Relaxed structures from a DFT study of Cl substituting for Ni at the coincidence interface of NiAl(110) with bcc Ta(110)

They can include metastable forms and reference structures, such as a clean host or a free molecule. Learned potentials proposed many of the starting structures, and made any amorphous part.

A periodic cell (Al48ClNi47Ta36), relaxed in r2SCAN with the first 21 atoms held:
132
Lattice="8.5906 0 0 2.8635 8.0993 0 1.9081 0.719 25.8135" pbc="T T T"
Ta 4.364 1.773 21.035
Ta 7.228 1.773 21.035
Ta 10.091 1.773 21.035
Ta 4.667 7.039 21.037
Ta 7.531 7.039 21.037
Ta 10.395 7.039 21.037
Ta 3.089 4.404 21.104
Ta 5.953 4.404 21.104
Ta 8.816 4.404 21.104
Ni 4.522 8.462 23.332
Ni 7.386 8.462 23.332
Ni 10.249 8.462 23.332
Al 3.049 2.422 23.39
Al 5.913 2.422 23.39
Al 8.776 2.422 23.39
Ni 4.52 4.415 23.36
Ni 7.384 4.415 23.36
Ni 10.247 4.415 23.36
Al 5.99 6.406 23.39
Al 8.854 6.406 23.39
Al 11.718 6.406 23.39
Al 1.178 1.679 1.604
Al 4.038 1.677 1.604
Al 6.904 1.678 1.604
Ni 2.612 3.704 1.609
Ni 5.474 3.7 1.606
Ni 8.338 3.704 1.605
Al 4.046 5.727 1.603
Al 6.909 5.727 1.604
Al 9.773 5.728 1.604
Ni 5.474 7.751 1.599
Ni 8.339 7.751 1.597
Ni 11.203 7.755 1.597
Ni 2.61 1.678 3.632
Ni 5.473 1.674 3.623
Ni 8.339 1.682 3.623
Al 4.043 3.706 3.627
Al 6.904 3.706 3.625
Al 9.771 3.708 3.624
Ni 2.613 5.738 3.621
Ni 5.472 5.731 3.622
Ni 8.338 5.735 3.627
Al 4.042 7.756 3.622
Al 6.905 7.755 3.619
Al 9.772 7.756 3.62
Al 6.905 1.686 5.641
Ni 2.607 3.706 5.643
Ni 8.339 3.707 5.638
Al 4.042 5.735 5.647
Al 6.906 5.735 5.647
Al 9.768 5.736 5.647
Ni 5.476 7.765 5.635
Ni 8.335 7.765 5.632
Ni 11.201 7.754 5.646
Al 1.181 1.684 5.651
Al 4.038 1.689 5.651
Ni 5.473 3.717 5.653
Ni 2.609 1.691 7.71
Ni 5.473 1.687 7.656
Ni 8.337 1.694 7.657
Al 4.042 3.716 7.659
Al 6.903 3.715 7.667
Al 9.759 3.717 7.658
Ni 2.606 5.733 7.68
Ni 5.477 5.748 7.682
Ni 8.336 5.74 7.673
Al 4.04 7.764 7.657
Al 6.914 7.763 7.656
Al 9.77 7.765 7.665
Al 4.048 1.697 9.698
Al 6.904 1.693 9.667
Al 9.76 1.691 9.698
Ni 5.451 3.682 9.691
Ni 8.335 3.68 9.692
Ni 2.598 3.754 9.65
Al 4.041 5.744 9.697
Al 6.913 5.732 9.69
Al 9.759 5.756 9.689
Ni 5.484 7.733 9.65
Ni 8.335 7.808 9.692
Ni 11.222 7.804 9.692
Al 9.619 3.747 11.727
Al 4.093 3.818 11.707
Al 6.84 3.806 11.72
Ni 11.145 5.605 11.744
Ni 8.338 5.745 11.738
Ni 5.525 5.888 11.748
Al 3.985 7.677 11.709
Al 7.059 7.745 11.733
Al 9.833 7.691 11.722
Ni 5.595 1.72 11.751
Ni 8.209 1.681 11.755
Cl 2.608 1.69 12.26
Ta 6.916 5.736 14.018
Ta 4.04 5.763 14.012
Ta 9.757 5.787 14.018
Ta 5.282 3.111 14.101
Ta 8.101 3.104 14.082
Ta 2.34 3.208 14.132
Ta 5.756 8.308 14.147
Ta 8.584 8.422 14.085
Ta 11.4 8.415 14.106
Ta 4.072 1.693 16.394
Ta 6.926 1.706 16.412
Ta 9.779 1.716 16.392
Ta 3.116 4.441 16.434
Ta 5.988 4.407 16.426
Ta 8.845 4.428 16.416
Ta 4.958 7.077 16.446
Ta 7.82 7.093 16.427
Ta 10.679 7.112 16.434
Ta 5.047 3.068 18.698
Ta 7.91 3.077 18.705
Ta 10.771 3.072 18.699
Ta 4.011 5.738 18.714
Ta 6.877 5.739 18.708
Ta 9.736 5.74 18.706
Ta 5.94 8.46 18.748
Ta 11.666 8.465 18.748
Ta 8.801 8.456 18.752
Ni 4.51 2.37 25.397
Ni 7.373 2.372 25.398
Ni 10.237 2.369 25.398
Al 5.951 4.418 25.399
Al 8.815 4.418 25.399
Al 11.679 4.417 25.399
Ni 4.53 6.466 25.397
Ni 7.394 6.466 25.397
Ni 10.257 6.465 25.398
Al 5.953 8.468 25.378
Al 8.816 8.468 25.379
Al 11.679 8.468 25.378

A periodic cell (Al48ClNi47Ta36), relaxed in r2SCAN with the first 21 atoms held:
132
Lattice="8.5906 0 0 2.8635 8.0993 0 1.9081 0.719 25.8135" pbc="T T T"
Ta 4.364 1.773 21.035
Ta 7.228 1.773 21.035
Ta 10.091 1.773 21.035
Ta 4.667 7.039 21.037
Ta 7.531 7.039 21.037
Ta 10.395 7.039 21.037
Ta 3.089 4.404 21.104
Ta 5.953 4.404 21.104
Ta 8.816 4.404 21.104
Ni 4.522 8.462 23.332
Ni 7.386 8.462 23.332
Ni 10.249 8.462 23.332
Al 3.049 2.422 23.39
Al 5.913 2.422 23.39
Al 8.776 2.422 23.39
Ni 4.52 4.415 23.36
Ni 7.384 4.415 23.36
Ni 10.247 4.415 23.36
Al 5.99 6.406 23.39
Al 8.854 6.406 23.39
Al 11.718 6.406 23.39
Al 1.18 1.674 1.6
Al 4.043 1.671 1.599
Al 6.908 1.672 1.597
Ni 2.616 3.698 1.606
Ni 5.475 3.693 1.598
Ni 8.343 3.703 1.596
Al 4.049 5.723 1.605
Al 6.91 5.723 1.601
Al 9.779 5.724 1.601
Ni 5.477 7.745 1.594
Ni 8.342 7.744 1.597
Ni 11.207 7.751 1.591
Ni 2.616 1.672 3.617
Ni 5.482 1.672 3.612
Ni 8.339 1.669 3.618
Al 4.045 3.701 3.625
Al 6.909 3.702 3.607
Al 9.779 3.697 3.622
Ni 2.614 5.724 3.621
Ni 5.481 5.74 3.632
Ni 8.344 5.727 3.617
Al 4.043 7.749 3.618
Al 6.914 7.749 3.617
Al 9.777 7.748 3.619
Al 1.172 1.666 5.627
Al 4.06 1.67 5.625
Al 6.914 1.673 5.643
Ni 5.493 3.701 5.622
Ni 8.332 3.703 5.611
Al 4.051 5.72 5.638
Al 9.77 5.723 5.637
Ni 5.484 7.747 5.636
Ni 8.347 7.75 5.639
Ni 2.616 3.685 5.674
Al 6.916 5.726 5.653
Ni 11.203 7.73 5.656
Ni 2.622 1.611 7.593
Al 4.061 3.708 7.638
Al 9.758 3.7 7.63
Ni 5.468 1.708 7.672
Ni 8.356 1.709 7.677
Al 6.913 3.708 7.651
Ni 2.612 5.743 7.654
Ni 5.464 5.703 7.687
Ni 8.37 5.703 7.689
Al 4.049 7.744 7.658
Al 6.926 7.727 7.657
Al 9.773 7.775 7.662
Al 4.159 1.601 9.675
Al 9.661 1.569 9.673
Al 6.913 1.685 9.729
Ni 5.554 3.717 9.694
Ni 8.248 3.707 9.702
Al 4.085 5.798 9.699
Al 6.911 5.77 9.694
Al 9.755 5.753 9.701
Ni 11.172 7.701 9.713
Ni 5.506 7.843 9.684
Ni 8.385 7.762 9.697
Cl 2.587 3.362 10.121
Al 6.871 3.783 11.748
Ni 5.485 5.808 11.717
Ni 8.352 5.801 11.714
Al 4.098 7.786 11.726
Al 6.962 7.769 11.727
Al 9.794 7.804 11.737
Ni 8.364 1.737 11.777
Ni 5.446 1.753 11.787
Ni 11.209 5.871 11.846
Ni 2.638 1.7 11.883
Al 9.601 3.843 11.897
Al 4.127 3.868 11.871
Ta 4.06 5.783 14.042
Ta 6.916 5.758 14.014
Ta 9.77 5.79 14.037
Ta 5.348 3.096 14.134
Ta 8.172 3.092 14.134
Ta 2.475 3.153 14.12
Ta 5.636 8.409 14.093
Ta 8.493 8.39 14.106
Ta 11.36 8.377 14.085
Ta 4.06 1.704 16.398
Ta 6.92 1.7 16.401
Ta 9.785 1.702 16.39
Ta 3.122 4.435 16.437
Ta 5.989 4.432 16.43
Ta 8.849 4.43 16.433
Ta 4.95 7.099 16.441
Ta 7.811 7.092 16.439
Ta 10.677 7.1 16.439
Ta 5.042 3.075 18.708
Ta 7.907 3.074 18.706
Ta 10.769 3.072 18.705
Ta 4.01 5.742 18.714
Ta 6.872 5.742 18.712
Ta 9.736 5.74 18.714
Ta 5.931 8.462 18.749
Ta 11.659 8.462 18.75
Ta 8.796 8.461 18.753
Ni 4.511 2.366 25.396
Ni 7.374 2.365 25.393
Ni 10.239 2.369 25.394
Al 5.952 4.414 25.396
Al 8.816 4.415 25.396
Al 11.682 4.415 25.396
Ni 4.533 6.463 25.398
Ni 7.394 6.46 25.397
Ni 10.258 6.462 25.398
Al 5.954 8.464 25.376
Al 8.817 8.463 25.377
Al 11.681 8.465 25.376

A periodic cell (Al48ClNi47Ta36), relaxed in r2SCAN with the first 21 atoms held:
132
Lattice="8.5906 0 0 2.8635 8.0993 0 1.9081 0.719 25.8135" pbc="T T T"
Ta 4.364 1.773 21.035
Ta 7.228 1.773 21.035
Ta 10.091 1.773 21.035
Ta 4.667 7.039 21.037
Ta 7.531 7.039 21.037
Ta 10.395 7.039 21.037
Ta 3.089 4.404 21.104
Ta 5.953 4.404 21.104
Ta 8.816 4.404 21.104
Ni 4.522 8.462 23.332
Ni 7.386 8.462 23.332
Ni 10.249 8.462 23.332
Al 3.049 2.422 23.39
Al 5.913 2.422 23.39
Al 8.776 2.422 23.39
Ni 4.52 4.415 23.36
Ni 7.384 4.415 23.36
Ni 10.247 4.415 23.36
Al 5.99 6.406 23.39
Al 8.854 6.406 23.39
Al 11.718 6.406 23.39
Al 1.141 1.598 1.601
Al 4.003 1.597 1.601
Al 6.868 1.597 1.602
Ni 2.575 3.62 1.603
Ni 5.439 3.617 1.602
Ni 8.301 3.621 1.601
Al 4.011 5.647 1.6
Al 6.872 5.647 1.601
Al 9.736 5.648 1.601
Ni 5.437 7.673 1.594
Ni 8.302 7.673 1.593
Ni 11.167 7.674 1.597
Ni 2.555 1.557 3.626
Ni 5.418 1.552 3.621
Ni 8.284 1.557 3.624
Al 3.989 3.585 3.619
Al 6.851 3.584 3.621
Al 9.715 3.587 3.618
Ni 2.559 5.614 3.615
Ni 5.42 5.608 3.618
Ni 8.282 5.612 3.619
Al 3.99 7.635 3.618
Al 6.849 7.634 3.614
Al 9.715 7.634 3.615
Al 1.112 1.528 5.648
Al 3.964 1.533 5.646
Al 6.83 1.529 5.642
Ni 8.268 3.548 5.635
Ni 2.537 3.56 5.63
Ni 5.397 3.558 5.642
Al 3.973 5.581 5.64
Al 6.834 5.578 5.638
Al 9.695 5.581 5.636
Ni 5.406 7.611 5.633
Ni 8.259 7.612 5.625
Ni 11.13 7.604 5.633
Al 9.675 3.517 7.648
Al 9.673 7.57 7.647
Ni 2.521 1.495 7.703
Ni 5.366 1.497 7.664
Ni 8.251 1.496 7.66
Al 3.947 3.517 7.651
Al 6.817 3.514 7.651
Ni 2.516 5.538 7.661
Ni 5.396 5.544 7.674
Ni 8.247 5.54 7.655
Al 3.961 7.564 7.652
Al 6.818 7.567 7.659
Ni 11.104 7.564 9.643
Al 3.913 1.447 9.729
Al 9.658 1.439 9.701
Al 6.772 1.453 9.66
Ni 8.229 3.432 9.676
Ni 2.486 3.473 9.66
Ni 5.362 3.456 9.663
Al 3.933 5.479 9.666
Al 6.827 5.494 9.681
Al 9.665 5.511 9.665
Ni 5.38 7.48 9.689
Ni 8.228 7.551 9.685
Al 3.821 7.334 11.627
Ni 5.386 1.495 11.743
Ni 8.015 1.484 11.725
Al 3.946 3.518 11.679
Al 9.538 3.494 11.693
Al 6.734 3.55 11.693
Ni 11.033 5.318 11.705
Ni 8.251 5.471 11.72
Ni 5.412 5.551 11.723
Al 9.731 7.447 11.671
Al 6.937 7.499 11.746
Cl 2.118 1.28 12.584
Ta 6.935 5.732 14.008
Ta 4.058 5.777 14.013
Ta 9.792 5.785 14.01
Ta 6.114 0.436 14.058
Ta 8.921 0.402 14.098
Ta 5.199 3.138 14.077
Ta 8.037 3.117 14.066
Ta 2.326 3.2 14.115
Ta 6.276 8.46 14.293
Ta 7.028 1.735 16.426
Ta 9.877 1.749 16.442
Ta 6.036 4.434 16.415
Ta 8.892 4.438 16.409
Ta 3.164 4.466 16.418
Ta 5.043 7.118 16.42
Ta 7.932 7.118 16.405
Ta 10.777 7.144 16.395
Ta 4.18 1.764 16.48
Ta 5.084 3.09 18.719
Ta 7.946 3.087 18.711
Ta 10.806 3.096 18.715
Ta 6.915 5.749 18.701
Ta 4.052 5.755 18.703
Ta 9.773 5.76 18.689
Ta 5.995 8.467 18.771
Ta 8.863 8.471 18.755
Ta 11.722 8.472 18.751
Ni 4.492 2.337 25.394
Ni 7.356 2.338 25.396
Ni 10.218 2.337 25.396
Al 5.933 4.383 25.397
Al 8.796 4.383 25.396
Al 11.66 4.383 25.397
Ni 4.512 6.433 25.396
Ni 7.376 6.433 25.395
Ni 10.239 6.433 25.396
Al 5.933 8.434 25.377
Al 8.797 8.434 25.377
Al 11.661 8.434 25.377

A periodic cell (Al48ClNi47Ta36), relaxed in r2SCAN with the first 21 atoms held:
132
Lattice="8.5906 0 0 2.8635 8.0993 0 1.9081 0.719 25.8135" pbc="T T T"
Ta 4.364 1.773 21.035
Ta 7.228 1.773 21.035
Ta 10.091 1.773 21.035
Ta 4.667 7.039 21.037
Ta 7.531 7.039 21.037
Ta 10.395 7.039 21.037
Ta 3.089 4.404 21.104
Ta 5.953 4.404 21.104
Ta 8.816 4.404 21.104
Ni 4.522 8.462 23.332
Ni 7.386 8.462 23.332
Ni 10.249 8.462 23.332
Al 3.049 2.422 23.39
Al 5.913 2.422 23.39
Al 8.776 2.422 23.39
Ni 4.52 4.415 23.36
Ni 7.384 4.415 23.36
Ni 10.247 4.415 23.36
Al 5.99 6.406 23.39
Al 8.854 6.406 23.39
Al 11.718 6.406 23.39
Al 1.133 1.534 1.598
Al 3.998 1.534 1.6
Al 6.86 1.534 1.6
Ni 2.568 3.554 1.605
Ni 5.431 3.556 1.603
Ni 8.293 3.554 1.606
Al 4.002 5.584 1.605
Al 6.866 5.584 1.606
Al 9.73 5.584 1.604
Ni 5.431 7.61 1.596
Ni 8.294 7.609 1.599
Ni 11.159 7.611 1.597
Ni 2.544 1.459 3.616
Ni 5.408 1.46 3.622
Ni 8.273 1.466 3.619
Al 3.977 3.492 3.62
Al 6.839 3.493 3.619
Al 9.705 3.493 3.619
Ni 2.546 5.515 3.63
Ni 5.406 5.517 3.631
Ni 8.275 5.518 3.626
Al 3.975 7.54 3.618
Al 6.84 7.538 3.619
Al 9.707 7.54 3.617
Al 1.087 1.404 5.641
Al 3.954 1.4 5.638
Al 6.822 1.405 5.643
Ni 2.523 3.426 5.633
Ni 5.384 3.428 5.633
Ni 8.253 3.433 5.627
Al 6.819 5.454 5.646
Ni 5.381 7.486 5.635
Ni 8.258 7.48 5.63
Ni 11.114 7.485 5.632
Al 3.948 5.453 5.657
Al 9.691 5.452 5.656
Al 3.927 3.355 7.649
Al 6.799 3.358 7.643
Al 9.654 3.354 7.647
Ni 2.494 1.328 7.657
Ni 5.364 1.34 7.656
Ni 8.227 1.322 7.686
Ni 2.502 5.368 7.725
Ni 5.361 5.369 7.671
Ni 8.237 5.382 7.667
Al 3.93 7.398 7.664
Al 6.8 7.403 7.65
Al 9.669 7.404 7.661
Al 3.901 1.256 9.66
Al 6.752 1.269 9.674
Al 9.628 1.251 9.69
Ni 2.465 3.255 9.653
Ni 5.332 3.301 9.659
Ni 8.202 3.296 9.66
Al 3.924 5.329 9.726
Al 6.787 5.316 9.675
Al 9.649 5.304 9.72
Ni 5.358 7.332 9.674
Ni 8.222 7.329 9.669
Ni 11.075 7.357 9.72
Al 3.92 3.238 11.646
Ni 8.082 1.122 11.74
Ni 5.265 1.238 11.696
Ni 2.471 1.343 11.711
Al 9.483 3.126 11.679
Al 6.714 3.176 11.689
Ni 5.467 5.221 11.737
Ni 8.108 5.171 11.726
Al 6.818 7.308 11.675
Al 9.566 7.26 11.695
Al 4.08 7.364 11.718
Cl 11.106 5.154 12.573
Ta 3.291 0.488 14.05
Ta 6.148 0.548 14.028
Ta 6.912 5.811 14.031
Ta 9.03 0.521 14.064
Ta 2.301 3.146 14.096
Ta 5.175 3.171 14.078
Ta 8.042 3.173 14.077
Ta 4.146 5.886 14.151
Ta 9.63 5.92 14.222
Ta 4.165 1.783 16.418
Ta 7.024 1.79 16.421
Ta 9.89 1.782 16.425
Ta 3.163 4.476 16.441
Ta 6.018 4.482 16.432
Ta 5.083 7.196 16.423
Ta 7.926 7.198 16.39
Ta 10.803 7.2 16.417
Ta 8.874 4.473 16.455
Ta 5.082 3.104 18.715
Ta 7.94 3.107 18.716
Ta 10.807 3.102 18.712
Ta 4.056 5.771 18.707
Ta 6.921 5.771 18.706
Ta 9.783 5.776 18.712
Ta 6.006 8.489 18.748
Ta 8.866 8.493 18.746
Ta 11.727 8.493 18.756
Ni 4.489 2.312 25.394
Ni 7.352 2.311 25.394
Ni 10.215 2.31 25.394
Al 5.929 4.356 25.398
Al 8.793 4.356 25.398
Al 11.655 4.356 25.398
Ni 4.509 6.406 25.397
Ni 7.372 6.407 25.398
Ni 10.235 6.407 25.397
Al 5.93 8.406 25.377
Al 8.794 8.406 25.377
Al 11.656 8.405 25.378

A slab (Al48ClNi47Ta36), relaxed in r2SCAN with the first 21 atoms held:
132
Lattice="8.5906 0 0 2.8635 8.0993 0 0 0 36.48" pbc="T T F"
Ta 1.503 1.775 13.38
Ta 4.367 1.775 13.38
Ta 7.23 1.775 13.38
Ta 3.086 4.408 13.448
Ta 5.95 4.408 13.448
Ta 8.814 4.408 13.448
Ta 4.67 7.041 13.38
Ta 7.533 7.041 13.38
Ta 10.397 7.041 13.38
Ni 1.654 0.359 15.676
Ni 4.518 0.359 15.676
Ni 7.381 0.359 15.676
Al 3.048 2.416 15.734
Al 5.911 2.416 15.734
Al 8.775 2.416 15.734
Ni 1.654 4.408 15.704
Ni 4.518 4.408 15.704
Ni 7.382 4.408 15.704
Al 3.125 6.4 15.734
Al 5.989 6.4 15.734
Al 8.852 6.4 15.734
Cl 1.489 1.486 4.656
Ta 0.17 0.285 6.46
Ta 3.128 0.327 6.47
Ta 5.954 0.35 6.498
Ta 5.002 3.047 6.516
Ta 2.182 3.126 6.455
Ta 7.825 3.073 6.509
Ta 4.044 5.751 6.529
Ta 6.913 5.766 6.496
Ta 9.776 5.781 6.511
Ta 1.192 1.705 8.696
Ta 4.056 1.701 8.734
Ta 6.92 1.707 8.735
Ta 5.947 4.413 8.734
Ta 8.813 4.409 8.724
Ta 4.986 7.112 8.739
Ta 7.849 7.106 8.749
Ta 3.089 4.415 8.762
Ta 10.7 7.104 8.775
Ta 2.164 3.07 11.046
Ta 5.024 3.076 11.049
Ta 7.892 3.078 11.043
Ta 4.01 5.746 11.049
Ta 0.226 0.365 11.094
Ta 3.088 0.359 11.09
Ta 5.955 0.36 11.098
Ta 6.869 5.738 11.057
Ta 9.731 5.731 11.05
Al 0.223 0.359 17.728
Al 3.087 0.359 17.728
Al 5.95 0.359 17.728
Ni 1.645 2.36 17.749
Ni 4.508 2.36 17.749
Ni 7.372 2.36 17.748
Al 3.086 4.407 17.749
Al 5.95 4.408 17.749
Al 8.814 4.407 17.749
Ni 4.528 6.455 17.745
Ni 7.392 6.456 17.745
Ni 10.255 6.455 17.744
Ni 1.654 0.36 19.765
Ni 4.519 0.359 19.766
Ni 7.382 0.358 19.765
Al 3.083 2.384 19.775
Al 5.948 2.384 19.774
Al 8.811 2.384 19.776
Ni 1.655 4.409 19.775
Ni 4.518 4.408 19.775
Ni 7.382 4.407 19.774
Al 3.089 6.433 19.768
Al 5.953 6.433 19.768
Al 8.817 6.432 19.769
Al 0.223 0.361 21.793
Al 3.087 0.36 21.793
Al 5.949 0.36 21.792
Ni 1.656 2.378 21.805
Ni 4.518 2.38 21.801
Ni 7.38 2.383 21.805
Al 3.088 4.408 21.797
Al 5.949 4.409 21.798
Al 8.813 4.407 21.798
Ni 4.519 6.44 21.787
Ni 7.382 6.436 21.787
Ni 10.246 6.438 21.792
Ni 1.66 0.36 23.818
Ni 4.519 0.357 23.815
Ni 7.375 0.362 23.811
Al 3.097 2.384 23.836
Al 5.94 2.385 23.835
Al 8.813 2.385 23.833
Ni 1.661 4.407 23.818
Ni 4.517 4.412 23.823
Ni 7.377 4.409 23.826
Al 3.086 6.437 23.815
Al 5.95 6.434 23.815
Al 8.814 6.431 23.815
Al 0.222 0.365 25.826
Al 3.089 0.362 25.841
Al 5.947 0.359 25.837
Al 3.089 4.411 25.84
Al 5.948 4.408 25.845
Al 8.814 4.405 25.83
Ni 4.518 6.441 25.847
Ni 7.382 6.429 25.847
Ni 10.245 6.435 25.849
Ni 1.68 2.39 25.865
Ni 4.518 2.385 25.925
Ni 7.357 2.38 25.865
Ni 4.522 0.348 27.837
Ni 1.646 0.361 27.84
Ni 7.384 0.375 27.834
Al 8.813 2.385 27.829
Ni 1.653 4.395 27.838
Ni 4.514 4.423 27.84
Ni 7.391 4.409 27.844
Al 3.081 6.442 27.864
Al 5.95 6.435 27.869
Al 8.819 6.429 27.864
Al 3.121 2.377 27.972
Al 5.915 2.393 27.972
Ni 1.564 2.383 29.765
Ni 7.472 2.388 29.765
Ni 4.5 6.357 29.789
Ni 10.246 6.434 29.778
Ni 7.4 6.513 29.789
Al 3.034 0.351 29.917
Al 5.989 0.384 29.916
Al 3.048 4.386 29.918
Al 6.002 4.419 29.918
Al 0.231 0.33 29.99
Al 8.806 4.44 29.991

A slab (Al48ClNi47Ta36), relaxed in r2SCAN with the first 21 atoms held:
132
Lattice="8.5906 0 0 2.8635 8.0993 0 0 0 36.48" pbc="T T F"
Ta 1.503 1.775 13.38
Ta 4.367 1.775 13.38
Ta 7.23 1.775 13.38
Ta 3.086 4.408 13.448
Ta 5.95 4.408 13.448
Ta 8.814 4.408 13.448
Ta 4.67 7.041 13.38
Ta 7.533 7.041 13.38
Ta 10.397 7.041 13.38
Ni 1.654 0.359 15.676
Ni 4.518 0.359 15.676
Ni 7.381 0.359 15.676
Al 3.048 2.416 15.734
Al 5.911 2.416 15.734
Al 8.775 2.416 15.734
Ni 1.654 4.408 15.704
Ni 4.518 4.408 15.704
Ni 7.382 4.408 15.704
Al 3.125 6.4 15.734
Al 5.989 6.4 15.734
Al 8.852 6.4 15.734
Ta 0.223 0.359 6.505
Ta 3.086 0.359 6.505
Ta 5.95 0.358 6.505
Ta 2.13 3.047 6.504
Ta 4.994 3.047 6.504
Ta 7.857 3.047 6.504
Ta 4.043 5.769 6.503
Ta 6.906 5.769 6.504
Ta 9.77 5.769 6.504
Ta 1.19 1.706 8.745
Ta 4.053 1.706 8.745
Ta 6.917 1.706 8.745
Ta 3.086 4.408 8.726
Ta 5.95 4.408 8.727
Ta 8.814 4.408 8.726
Ta 4.983 7.111 8.745
Ta 7.846 7.111 8.745
Ta 10.71 7.111 8.745
Ta 2.167 3.079 11.049
Ta 5.03 3.079 11.049
Ta 7.894 3.079 11.049
Ta 4.006 5.737 11.049
Ta 6.869 5.737 11.049
Ta 9.733 5.737 11.049
Ta 0.223 0.358 11.101
Ta 3.086 0.358 11.101
Ta 5.95 0.359 11.101
Al 0.222 0.359 17.729
Al 3.086 0.359 17.728
Al 5.951 0.359 17.729
Ni 1.645 2.36 17.748
Ni 4.508 2.36 17.748
Ni 7.372 2.361 17.748
Al 3.087 4.407 17.748
Al 5.951 4.407 17.749
Al 8.813 4.407 17.749
Ni 4.528 6.455 17.743
Ni 7.392 6.457 17.744
Ni 10.255 6.456 17.743
Ni 1.654 0.357 19.765
Ni 4.518 0.359 19.765
Ni 7.382 0.355 19.769
Al 3.084 2.382 19.775
Al 5.948 2.382 19.775
Al 8.811 2.381 19.776
Ni 1.654 4.405 19.771
Ni 4.518 4.408 19.772
Ni 7.382 4.405 19.776
Al 3.089 6.431 19.767
Al 5.953 6.432 19.766
Al 8.816 6.431 19.767
Al 0.224 0.359 21.793
Al 3.087 0.358 21.793
Al 5.948 0.357 21.793
Ni 1.656 2.378 21.808
Ni 4.518 2.375 21.803
Ni 7.38 2.376 21.807
Al 3.088 4.405 21.794
Al 5.949 4.405 21.796
Al 8.813 4.405 21.796
Ni 4.519 6.437 21.787
Ni 7.381 6.433 21.785
Ni 10.246 6.433 21.789
Ni 1.658 0.362 23.819
Ni 4.518 0.353 23.818
Ni 7.38 0.367 23.81
Al 3.096 2.384 23.837
Al 5.943 2.383 23.838
Al 8.812 2.386 23.834
Ni 1.659 4.413 23.814
Ni 4.519 4.407 23.817
Ni 7.377 4.406 23.821
Al 3.09 6.437 23.812
Al 5.948 6.433 23.811
Al 8.812 6.432 23.81
Al 0.235 0.364 25.841
Al 3.084 0.364 25.849
Al 5.94 0.359 25.839
Al 3.086 4.408 25.839
Al 5.947 4.402 25.84
Al 8.817 4.404 25.832
Ni 4.521 6.44 25.844
Ni 7.373 6.435 25.837
Ni 10.249 6.437 25.826
Ni 1.668 2.388 25.855
Ni 4.522 2.387 25.919
Ni 7.366 2.377 25.879
Ni 7.374 0.365 27.815
Ni 7.392 4.393 27.836
Al 3.074 6.446 27.839
Al 8.823 6.416 27.83
Ni 4.503 0.344 27.875
Ni 1.688 0.353 27.915
Al 3.104 2.37 27.927
Al 8.824 2.367 27.859
Ni 1.653 4.369 27.861
Ni 4.507 4.411 27.852
Al 5.958 6.405 27.85
Al 5.908 2.383 27.976
Ni 1.587 2.433 29.82
Ni 7.45 2.372 29.773
Ni 4.511 6.367 29.769
Ni 10.219 6.424 29.759
Ni 7.429 6.467 29.76
Al 0.193 0.31 29.941
Al 6.007 0.355 29.899
Al 6.005 4.416 29.921
Al 3.048 4.473 29.873
Al 3.08 0.238 29.965
Al 8.786 4.427 29.985
Cl 2.989 1.808 31.597
